Relaxed surfaces of LaIrNiAs2 (P4/nmm)

Miller indices refer to the conventional cell with roughly a = 4.2 Å, c = 9.8 Å. A slab's termination, or an adsorbate's site, needn't be the most stable one. Unless it was free, the lattice is the bulk crystal's, which may come from another functional.

A (112) slab with O added as an adsorbate (12 As, 6 Ir, 6 La, 6 Ni and 1 O atoms), relaxed in RPBE with the first 18 atoms held:
31
Lattice="6.036 0 0 0 11.6878 0 0 0 22.2045" pbc="T T F"
As 0 10.621 6.773
As 1.573 2.828 6.903
As 4.463 2.828 6.903
Ni 0 4.578 6.89
La 3.018 5.808 7.248
La 3.018 11.672 7.341
Ir 1.419 8.787 7.592
Ir 4.617 8.787 7.592
As 0 6.703 7.768
Ni 0 1.151 7.906
Ni 3.018 2.912 8.956
As 3.018 9.039 9.404
La 0 3.933 9.683
As 1.537 1.168 9.852
As 4.499 1.168 9.852
Ir 1.482 7.012 9.852
Ir 4.554 7.012 9.852
La 0 10.091 10.021
As 3.024 4.971 10.293
Ni 3.034 11.084 10.767
Ni 6.007 1.261 11.754
As 6.003 7.287 11.888
Ir 1.419 5.23 12.095
Ir 4.604 5.216 12.113
La 3.058 2.349 12.385
As 4.651 11.119 12.734
As 1.497 11.337 12.691
La 3.041 8.191 12.848
As 0.013 3.411 12.932
Ni 0.198 9.363 13.132
O 1.465 8.436 14.147

A (112) slab with O added as an adsorbate (12 As, 6 Ir, 6 La, 6 Ni and 1 O atoms), relaxed in RPBE with the first 18 atoms held:
31
Lattice="6.036 0 0 0 11.6878 0 0 0 22.2045" pbc="T T F"
As 0 10.621 6.773
As 1.573 2.828 6.903
As 4.463 2.828 6.903
Ni 0 4.578 6.89
La 3.018 5.808 7.248
La 3.018 11.672 7.341
Ir 1.419 8.787 7.592
Ir 4.617 8.787 7.592
As 0 6.703 7.768
Ni 0 1.151 7.906
Ni 3.018 2.912 8.956
As 3.018 9.039 9.404
La 0 3.933 9.683
As 1.537 1.168 9.852
As 4.499 1.168 9.852
Ir 1.482 7.012 9.852
Ir 4.554 7.012 9.852
La 0 10.091 10.021
As 3.018 4.987 10.28
Ni 3.018 11.134 10.742
Ni 0 1.213 11.795
As 0 7.404 11.899
Ir 1.332 5.251 12.192
Ir 4.704 5.251 12.192
La 3.018 2.324 12.328
La 3.018 8.252 12.543
Ni 0 9.5 12.833
As 1.577 11.236 12.801
As 4.459 11.236 12.801
As 0 3.358 12.884
O 3.018 6.099 13.122

A (112) slab with CO added as an adsorbate (12 As, 1 C, 6 Ir, 6 La, 6 Ni and 1 O atoms), relaxed in RPBE with the first 18 atoms held:
32
Lattice="6.036 0 0 0 11.6878 0 0 0 22.2045" pbc="T T F"
As 0 10.621 6.773
As 1.573 2.828 6.903
As 4.463 2.828 6.903
Ni 0 4.578 6.89
La 3.018 5.808 7.248
La 3.018 11.672 7.341
Ir 1.419 8.787 7.592
Ir 4.617 8.787 7.592
As 0 6.703 7.768
Ni 0 1.151 7.906
Ni 3.018 2.912 8.956
As 3.018 9.039 9.404
La 0 3.933 9.683
As 1.537 1.168 9.852
As 4.499 1.168 9.852
Ir 1.482 7.012 9.852
Ir 4.554 7.012 9.852
La 0 10.091 10.021
As 3.037 4.971 10.258
Ni 3.01 11.13 10.751
Ni 6.026 1.235 11.776
As 0.012 7.364 11.931
Ir 1.413 5.276 12.099
La 3.031 2.36 12.354
Ir 4.427 5.435 12.371
La 3.003 8.37 12.465
As 0.039 3.426 12.841
Ni 0.019 9.492 12.802
As 4.485 11.247 12.785
As 1.556 11.273 12.803
C 4.053 5.69 14.175
O 3.789 5.874 15.304

A (112) slab with CO added as an adsorbate (12 As, 1 C, 6 Ir, 6 La, 6 Ni and 1 O atoms), relaxed in RPBE with the first 18 atoms held:
32
Lattice="6.036 0 0 0 11.6878 0 0 0 22.2045" pbc="T T F"
As 0 10.621 6.773
As 1.573 2.828 6.903
As 4.463 2.828 6.903
Ni 0 4.578 6.89
La 3.018 5.808 7.248
La 3.018 11.672 7.341
Ir 1.419 8.787 7.592
Ir 4.617 8.787 7.592
As 0 6.703 7.768
Ni 0 1.151 7.906
Ni 3.018 2.912 8.956
As 3.018 9.039 9.404
La 0 3.933 9.683
As 1.537 1.168 9.852
As 4.499 1.168 9.852
Ir 1.482 7.012 9.852
Ir 4.554 7.012 9.852
La 0 10.091 10.021
As 3.018 4.998 10.195
Ni 3.018 11.148 10.752
Ni 0 1.257 11.784
As 0 7.436 11.918
Ir 1.458 5.338 12.224
Ir 4.578 5.338 12.223
La 3.018 2.361 12.353
La 3.018 8.423 12.512
Ni 0 9.546 12.814
As 1.56 11.295 12.803
As 4.476 11.295 12.803
As 0 3.443 12.915
C 3.018 5.816 13.416
O 3.018 6.494 14.448

A (112) slab (12 As, 6 Ir, 6 La and 6 Ni atoms), relaxed in RPBE with the first 18 atoms held:
30
Lattice="6.036 0 0 0 11.6878 0 0 0 22.2045" pbc="T T F"
As 0 10.621 6.773
As 1.573 2.828 6.903
As 4.463 2.828 6.903
Ni 0 4.578 6.89
La 3.018 5.808 7.248
La 3.018 11.672 7.341
Ir 1.419 8.787 7.592
Ir 4.617 8.787 7.592
As 0 6.703 7.768
Ni 0 1.151 7.906
Ni 3.018 2.912 8.956
As 3.018 9.039 9.404
La 0 3.933 9.683
As 1.537 1.168 9.852
As 4.499 1.168 9.852
Ir 1.482 7.012 9.852
Ir 4.554 7.012 9.852
La 0 10.091 10.021
As 3.018 4.985 10.299
Ni 3.018 11.107 10.748
Ni 0.001 1.187 11.8
As 0 7.319 11.938
Ir 1.42 5.237 12.113
Ir 4.616 5.237 12.113
La 3.018 2.342 12.361
La 3.017 8.223 12.458
Ni 6.035 9.441 12.808
As 1.574 11.191 12.805
As 4.462 11.193 12.805
As 0 3.402 12.925
